Relaxed point defects in BiNbO4 (P-1)

Each is one defect in a periodic cell, named by the atoms that it adds and removes. Nearby atoms may have rearranged, and its site needn't be the most stable one. Unless it was free, the lattice is the bulk crystal's, which may come from another functional.

One O vacancy (Bi12Nb12O47, charge +2), loosely relaxed in r2SCAN:
71
Lattice="5.5371 -7.927 0.0906 5.5103 -1.987 -7.718 11.0714 7.1003 0.1116" pbc="T T T"
O 10.017 -7.297 -7.217
O 15.32 0.04 -7.247
O 10.023 0.36 -7.237
Bi 12.227 -8.436 -6.709
O 14.003 -3.361 -6.62
O 8.534 -3.175 -6.594
Bi 17.796 -1.097 -6.593
Bi 12.221 -0.786 -6.578
O 14.073 4.113 -6.605
O 5.818 -2.484 -6.369
Nb 6.942 -4.203 -6.307
O 11.298 -2.774 -6.26
Nb 12.455 3.141 -6.293
Nb 12.452 -4.447 -6.234
O 16.916 -3.073 -6.227
O 13.369 -6.21 -5.88
O 7.799 -5.964 -5.905
O 13.249 1.346 -5.829
O 10.684 -5.202 -5.413
O 16.191 2.181 -5.43
O 10.653 2.48 -5.414
Nb 9.498 -6.641 -5.159
O 19.358 -1.355 -5.091
O 8.185 -0.759 -5.082
Nb 15.027 0.736 -5.138
Nb 9.489 1.041 -5.149
O 13.676 -1.067 -4.943
O 16.333 -0.743 -4.854
O 10.877 -0.44 -4.897
O 5.363 -0.193 -4.895
Bi 15.173 4.858 -4.75
Bi 15.143 -2.755 -4.681
Bi 9.573 -2.493 -4.706
O 13.008 -4.034 -4.19
O 7.452 -3.748 -4.211
O 13.013 3.599 -4.175
O 9.131 -6.463 -3.327
O 14.678 0.934 -3.291
O 9.116 1.225 -3.295
Bi 6.847 -0.19 -3.108
Bi 12.618 -0.408 -2.867
Bi 6.968 -7.616 -2.793
O 5.708 -2.09 -2.763
O 16.817 -2.619 -2.608
O 11.283 -2.344 -2.641
O 2.817 -1.422 -2.464
Nb 12.595 -3.839 -2.36
Nb 7.078 -3.569 -2.376
Nb 12.748 4.009 -2.387
O 13.914 -2.076 -2.338
O 8.276 -1.75 -2.33
O 11.396 -5.265 -2.126
O 5.939 -5.053 -2.123
O 11.574 2.431 -1.963
O 8.713 3.335 -1.673
O 8.774 -4.246 -1.621
O 14.398 3.198 -1.582
Nb 9.922 1.803 -1.402
O 10.473 -0.037 -1.268
O 5.299 0.253 -1.309
Nb 9.697 -5.997 -1.234
Nb 15.174 1.413 -1.199
O 16.315 -0.313 -1.137
O 8.072 -6.996 -0.928
Bi 4.414 -1.708 -0.856
O 13.594 0.398 -0.886
Bi 9.913 5.646 -0.853
Bi 9.858 -2.073 -0.836
O 12.148 -3.263 -0.254
O 6.547 -2.912 -0.313
O 12.194 4.488 -0.275

One O vacancy (Bi12Nb12O47), loosely relaxed in r2SCAN:
71
Lattice="5.5371 -7.927 0.0906 5.5103 -1.987 -7.718 11.0714 7.1003 0.1116" pbc="T T T"
O 10.108 0.46 -7.302
O 9.88 -7.21 -7.246
O 15.303 -0.024 -7.169
Bi 12.237 -8.446 -6.675
O 14.015 -3.375 -6.61
O 8.563 -3.306 -6.593
Bi 17.804 -1.061 -6.565
Bi 12.249 -0.798 -6.624
O 14.087 4.175 -6.605
Nb 6.939 -4.245 -6.307
O 5.868 -2.519 -6.341
Nb 12.478 3.182 -6.287
Nb 12.449 -4.461 -6.227
O 16.922 -3.037 -6.216
O 11.335 -2.765 -6.203
O 13.372 -6.213 -5.931
O 13.275 1.377 -5.864
O 7.763 -6 -5.844
O 10.667 2.513 -5.505
O 10.695 -5.204 -5.392
O 8.371 -0.781 -5.382
O 16.184 2.15 -5.416
Nb 9.531 1.026 -5.254
Nb 9.52 -6.66 -5.136
Nb 15.006 0.724 -5.112
O 19.266 -1.346 -4.985
O 13.7 -1.068 -4.967
O 10.788 -8.142 -4.918
O 10.916 -0.41 -4.889
Bi 9.579 -2.484 -4.751
Bi 4.119 -2.186 -4.788
O 16.348 -0.736 -4.804
Bi 15.145 -2.758 -4.683
O 13.036 -4.051 -4.171
O 7.433 -3.755 -4.219
O 12.993 3.606 -4.203
O 9.193 1.306 -3.42
O 9.129 -6.468 -3.296
O 14.631 0.936 -3.278
Bi 6.986 -7.679 -2.819
Bi 12.548 -0.388 -2.829
O 11.267 -2.37 -2.655
O 5.597 -2.227 -2.737
O 16.808 -2.619 -2.597
O 2.786 -1.464 -2.49
Bi 7.268 0.25 -2.538
Nb 7.011 -3.519 -2.409
Nb 12.634 3.873 -2.388
Nb 12.607 -3.821 -2.347
O 13.901 -2.062 -2.336
O 8.294 -1.742 -2.326
O 11.442 -5.287 -2.114
O 5.92 -5.046 -2.091
O 11.431 2.385 -2.126
O 8.768 -4.235 -1.615
O 14.319 3.164 -1.634
O 8.705 3.355 -1.614
Nb 9.669 -5.976 -1.255
O 10.569 -0.081 -1.268
Nb 9.759 1.704 -1.31
O 5.283 0.255 -1.187
Nb 15.164 1.402 -1.201
O 16.28 -0.32 -1.124
O 2.551 0.918 -0.981
Bi 4.373 -1.724 -0.938
O 13.562 0.389 -0.885
Bi 9.856 -2.116 -0.825
Bi 9.891 5.641 -0.84
O 12.17 -3.204 -0.268
O 6.563 -2.881 -0.306
O 12.145 4.405 -0.273

One O vacancy (Bi12Nb12O47, charge +1, atomic moments summing to 0.7 μB), loosely relaxed in r2SCAN:
71
Lattice="5.5371 -7.927 0.0906 5.5103 -1.987 -7.718 11.0714 7.1003 0.1116" pbc="T T T"
O 10.082 -7.285 -7.239
O 15.507 0.098 -7.215
O 9.859 0.482 -7.246
Bi 12.241 -0.799 -6.713
Bi 6.786 -0.611 -6.672
O 8.492 -3.136 -6.642
Bi 17.774 -1.049 -6.597
O 14.068 4.175 -6.606
O 14.098 -3.577 -6.526
O 5.769 -2.536 -6.381
Nb 6.93 -4.221 -6.315
Nb 12.479 3.2 -6.285
Nb 12.485 -4.544 -6.228
O 16.907 -3.031 -6.175
O 11.429 -2.79 -6.213
O 7.843 -5.964 -5.947
O 13.302 1.413 -5.9
O 13.294 -6.328 -5.74
O 10.649 -5.126 -5.391
O 16.209 2.159 -5.404
O 10.69 2.536 -5.336
O 13.768 -1.065 -5.163
Nb 9.547 1.105 -5.182
Nb 9.539 -6.663 -5.149
O 19.338 -1.331 -5.053
Nb 15.017 0.732 -5.125
O 10.646 -0.517 -4.934
O 5.342 -0.189 -4.915
O 16.372 -0.724 -4.798
Bi 15.154 -2.75 -4.675
Bi 9.763 -2.61 -4.708
Bi 15.138 4.892 -4.695
O 7.413 -3.765 -4.261
O 13.032 3.624 -4.187
O 12.997 -4.081 -4.131
O 9.083 1.145 -3.352
O 9.162 -6.444 -3.33
O 14.63 0.935 -3.295
Bi 6.959 -7.708 -2.839
Bi 6.896 0.001 -2.751
O 11.206 -2.416 -2.735
O 5.704 -2.062 -2.682
Bi 12.565 -0.305 -2.741
O 16.807 -2.641 -2.606
O 8.306 -1.721 -2.499
Nb 7.052 -3.516 -2.445
O 2.788 -1.472 -2.442
Nb 12.614 3.825 -2.367
Nb 12.612 -3.838 -2.326
O 13.828 -2.04 -2.3
O 5.886 -4.986 -2.178
O 11.428 2.369 -2.113
O 11.448 -5.31 -2.02
O 8.801 -4.183 -1.725
O 8.773 3.398 -1.658
O 14.318 3.152 -1.574
Nb 9.67 1.65 -1.285
Nb 9.617 -5.937 -1.243
O 16.293 -0.33 -1.21
O 10.781 -0.051 -1.247
O 5.181 0.247 -1.208
Nb 15.23 1.409 -1.198
O 8.004 -6.918 -0.96
Bi 9.84 -2.02 -0.919
Bi 4.299 -1.761 -0.879
O 13.599 0.411 -0.891
O 8.049 0.619 -0.901
Bi 9.91 5.622 -0.866
O 12.08 -3.169 -0.257
O 6.659 -2.961 -0.304
O 12.14 4.436 -0.287

One O vacancy (Bi12Nb12O47, charge -1, atomic moments summing to 0.9 μB), loosely relaxed in r2SCAN:
71
Lattice="5.5371 -7.927 0.0906 5.5103 -1.987 -7.718 11.0714 7.1003 0.1116" pbc="T T T"
O 9.875 -7.31 -7.229
O 15.504 0.102 -7.227
O 9.933 0.399 -7.231
O 8.474 -3.24 -6.685
Bi 12.169 -0.797 -6.706
O 14.12 -3.512 -6.563
Bi 17.802 -1.036 -6.591
Bi 6.952 -0.597 -6.595
O 14.118 4.185 -6.589
Nb 6.885 -4.266 -6.294
O 11.361 -2.792 -6.31
O 5.826 -2.533 -6.341
Nb 12.512 3.219 -6.268
Nb 12.444 -4.444 -6.189
O 16.939 -3.007 -6.208
O 13.299 1.414 -5.895
O 13.348 -6.305 -5.817
O 7.775 -5.983 -5.828
O 10.703 -5.268 -5.505
O 16.169 2.16 -5.391
O 10.683 2.602 -5.426
Nb 9.539 -6.705 -5.182
O 13.754 -1.069 -5.154
Nb 9.583 1.126 -5.234
Nb 14.993 0.702 -5.122
O 19.307 -1.375 -4.994
O 10.813 -0.399 -4.874
O 5.335 -0.232 -4.909
Bi 4.132 -2.221 -4.808
O 16.365 -0.733 -4.802
Bi 15.141 -2.75 -4.696
Bi 9.32 -2.301 -4.732
O 12.965 -4.079 -4.177
O 7.393 -3.685 -4.233
O 13.02 3.608 -4.185
O 9.113 1.176 -3.383
O 9.218 -6.449 -3.3
O 14.622 0.944 -3.3
Bi 7.012 -7.737 -2.815
Bi 12.5 -0.349 -2.775
Bi 6.905 0.009 -2.769
O 5.721 -2.05 -2.687
O 16.836 -2.646 -2.595
O 11.277 -2.36 -2.642
O 8.342 -1.704 -2.485
O 13.896 -2.041 -2.392
O 2.799 -1.498 -2.399
Nb 12.636 3.806 -2.353
Nb 12.601 -3.803 -2.332
Nb 7.03 -3.523 -2.342
O 5.875 -4.992 -2.121
O 11.44 2.351 -2.122
O 11.478 -5.295 -1.98
O 8.792 -4.198 -1.67
O 8.804 3.428 -1.696
O 14.321 3.131 -1.587
Nb 9.628 -5.96 -1.311
O 10.743 -0.051 -1.25
Nb 9.657 1.665 -1.308
O 16.264 -0.35 -1.249
O 5.21 0.223 -1.23
Nb 15.191 1.342 -1.198
O 8.029 -6.981 -0.907
Bi 9.854 -2.023 -0.865
O 13.551 0.348 -0.896
O 8.037 0.661 -0.947
Bi 9.891 5.597 -0.907
Bi 4.346 -1.774 -0.835
O 12.169 -3.162 -0.254
O 6.675 -2.925 -0.335
O 12.097 4.368 -0.265

One O vacancy (Bi12Nb12O47, charge +2), loosely relaxed in HSE06:
71
Lattice="5.5371 -7.927 0.0906 5.5103 -1.987 -7.718 11.0714 7.1003 0.1116" pbc="T T T"
O 15.304 0.046 -7.271
O 9.984 0.352 -7.253
O 10.006 -7.312 -7.231
Bi 12.228 -8.443 -6.676
O 14.001 -3.383 -6.596
O 8.532 -3.185 -6.573
Bi 17.792 -1.113 -6.573
Bi 12.211 -0.792 -6.551
O 14.077 4.089 -6.582
Nb 6.946 -4.208 -6.302
O 5.83 -2.489 -6.348
Nb 12.462 3.129 -6.293
Nb 12.453 -4.457 -6.236
O 16.934 -3.086 -6.216
O 11.313 -2.786 -6.243
O 13.38 -6.197 -5.859
O 7.816 -5.951 -5.895
O 13.272 1.353 -5.819
O 10.695 -5.238 -5.432
O 16.209 2.143 -5.445
O 10.67 2.444 -5.429
Nb 9.497 -6.642 -5.16
O 19.374 -1.354 -5.109
O 8.184 -0.757 -5.08
Nb 15.031 0.732 -5.145
Nb 9.486 1.046 -5.141
O 13.683 -1.066 -4.949
O 16.318 -0.762 -4.889
O 10.855 -0.444 -4.907
O 5.37 -0.197 -4.903
Bi 15.156 4.856 -4.772
Bi 15.134 -2.76 -4.708
Bi 9.568 -2.487 -4.729
O 12.978 -4.022 -4.175
O 7.439 -3.74 -4.194
O 12.997 3.608 -4.153
O 9.142 -6.466 -3.346
O 14.699 0.921 -3.311
O 9.136 1.236 -3.307
Bi 6.84 -0.199 -3.102
Bi 12.647 -0.41 -2.858
Bi 6.981 -7.625 -2.766
O 5.713 -2.083 -2.748
O 16.83 -2.62 -2.578
O 11.298 -2.33 -2.612
O 2.809 -1.433 -2.454
Nb 12.591 -3.838 -2.36
Nb 7.086 -3.57 -2.375
Nb 12.748 3.997 -2.379
O 13.917 -2.078 -2.34
O 8.261 -1.751 -2.321
O 11.38 -5.23 -2.1
O 5.926 -5.014 -2.11
O 11.559 2.461 -1.936
O 8.694 3.322 -1.692
O 8.765 -4.25 -1.634
O 14.385 3.185 -1.587
Nb 9.917 1.818 -1.404
O 10.445 -0.015 -1.268
O 5.27 0.261 -1.337
Nb 9.691 -5.986 -1.231
O 16.308 -0.305 -1.157
Nb 15.179 1.42 -1.196
O 8.068 -6.975 -0.947
Bi 9.856 -2.053 -0.872
Bi 4.416 -1.699 -0.889
O 13.608 0.407 -0.91
Bi 9.92 5.655 -0.887
O 6.561 -2.902 -0.3
O 12.213 4.505 -0.253
O 12.171 -3.253 -0.238

One O vacancy (Bi12Nb12O47, charge +1, atomic moments summing to 0.8 μB), loosely relaxed in HSE06:
71
Lattice="5.5371 -7.927 0.0906 5.5103 -1.987 -7.718 11.0714 7.1003 0.1116" pbc="T T T"
O 9.96 0.36 -7.263
O 10.061 -7.307 -7.239
O 15.225 -0.014 -7.233
Bi 12.237 -8.466 -6.666
O 14.011 -3.384 -6.584
O 8.519 -3.176 -6.588
Bi 17.756 -1.114 -6.621
O 14.073 4.069 -6.58
Bi 12.244 -0.792 -6.54
Nb 6.935 -4.214 -6.311
O 5.819 -2.502 -6.345
Nb 12.454 3.128 -6.278
Nb 12.458 -4.451 -6.245
O 16.935 -3.078 -6.189
O 11.33 -2.781 -6.233
O 13.368 -6.201 -5.851
O 7.836 -5.942 -5.912
O 13.256 1.356 -5.817
O 16.212 2.111 -5.472
O 10.696 -5.23 -5.441
O 10.66 2.449 -5.432
Nb 9.507 -6.645 -5.177
O 19.379 -1.356 -5.164
O 8.185 -0.757 -5.073
Nb 15.015 0.716 -5.119
Nb 9.481 1.045 -5.145
O 13.709 -1.059 -4.975
O 16.324 -0.761 -4.87
O 10.843 -0.44 -4.915
O 5.379 -0.198 -4.905
Bi 15.123 4.857 -4.764
Bi 15.121 -2.74 -4.685
Bi 9.574 -2.482 -4.74
O 12.977 -4.022 -4.17
O 7.438 -3.729 -4.201
O 13.003 3.605 -4.17
O 9.156 -6.48 -3.366
O 14.718 0.958 -3.297
O 9.137 1.251 -3.313
Bi 6.846 -0.178 -3.08
Bi 6.994 -7.687 -2.78
O 5.722 -2.066 -2.748
Bi 12.54 -0.33 -2.744
O 16.817 -2.662 -2.578
O 11.27 -2.323 -2.645
O 2.8 -1.475 -2.468
Nb 12.583 -3.807 -2.362
Nb 7.106 -3.55 -2.375
Nb 12.699 3.879 -2.368
O 13.862 -2.031 -2.317
O 8.282 -1.717 -2.326
O 11.385 -5.224 -2.087
O 5.936 -4.985 -2.111
O 11.578 2.371 -1.997
O 8.771 -4.252 -1.66
O 8.692 3.421 -1.681
O 14.383 3.169 -1.576
Nb 9.812 1.822 -1.37
O 5.258 0.256 -1.345
Nb 9.69 -5.98 -1.24
O 16.318 -0.317 -1.185
O 10.766 -0.038 -1.215
Nb 15.219 1.414 -1.202
O 8.071 -6.985 -0.969
Bi 9.907 -1.977 -0.865
Bi 4.378 -1.704 -0.925
O 13.643 0.408 -0.873
Bi 15.437 -2.296 -0.825
O 6.584 -2.894 -0.307
O 12.204 4.477 -0.26
O 12.13 -3.221 -0.236

One O vacancy (Bi12Nb12O47), loosely relaxed in HSE06:
71
Lattice="5.5371 -7.927 0.0906 5.5103 -1.987 -7.718 11.0714 7.1003 0.1116" pbc="T T T"
O 9.862 -7.226 -7.26
O 10.07 0.444 -7.313
O 15.276 -0.032 -7.196
Bi 12.237 -8.46 -6.645
O 14.011 -3.393 -6.586
O 8.562 -3.317 -6.565
Bi 12.239 -0.806 -6.597
O 14.093 4.155 -6.578
Bi 17.798 -1.075 -6.541
Nb 6.945 -4.25 -6.304
O 5.883 -2.527 -6.322
Nb 12.489 3.174 -6.287
Nb 12.451 -4.471 -6.228
O 16.936 -3.052 -6.208
O 11.343 -2.776 -6.185
O 13.381 -6.2 -5.908
O 13.293 1.386 -5.852
O 7.775 -5.993 -5.838
O 10.681 2.479 -5.526
O 10.706 -5.244 -5.412
O 8.372 -0.778 -5.379
O 16.198 2.111 -5.438
Nb 9.528 1.032 -5.254
Nb 9.512 -6.659 -5.139
Nb 15.006 0.72 -5.118
O 19.276 -1.347 -4.997
O 13.706 -1.067 -4.974
O 10.773 -8.152 -4.944
O 10.908 -0.41 -4.909
Bi 9.569 -2.478 -4.772
Bi 4.114 -2.184 -4.808
O 16.335 -0.75 -4.841
Bi 15.137 -2.754 -4.713
O 13.016 -4.042 -4.154
O 7.415 -3.752 -4.2
O 12.969 3.611 -4.182
O 9.216 1.29 -3.428
O 9.145 -6.474 -3.315
O 14.653 0.926 -3.298
Bi 6.997 -7.686 -2.787
Bi 12.564 -0.387 -2.802
O 5.607 -2.226 -2.721
O 16.817 -2.613 -2.566
O 11.279 -2.358 -2.621
O 2.778 -1.468 -2.484
Bi 7.291 0.262 -2.52
Nb 7.011 -3.52 -2.404
Nb 12.635 3.871 -2.384
Nb 12.606 -3.821 -2.347
O 13.895 -2.062 -2.331
O 8.272 -1.734 -2.305
O 11.426 -5.25 -2.097
O 5.908 -5.015 -2.069
O 11.421 2.422 -2.097
O 8.757 -4.242 -1.63
O 14.302 3.151 -1.644
O 8.697 3.345 -1.637
Nb 9.665 -5.968 -1.255
O 10.549 -0.067 -1.278
Nb 9.761 1.714 -1.314
O 5.275 0.269 -1.225
Nb 15.162 1.411 -1.201
O 16.269 -0.309 -1.138
Bi 4.384 -1.706 -0.976
O 8.088 -6.993 -0.911
Bi 9.85 -2.101 -0.856
O 13.567 0.399 -0.911
Bi 9.902 5.655 -0.874
O 12.199 -3.196 -0.251
O 6.575 -2.875 -0.284
O 12.171 4.425 -0.253
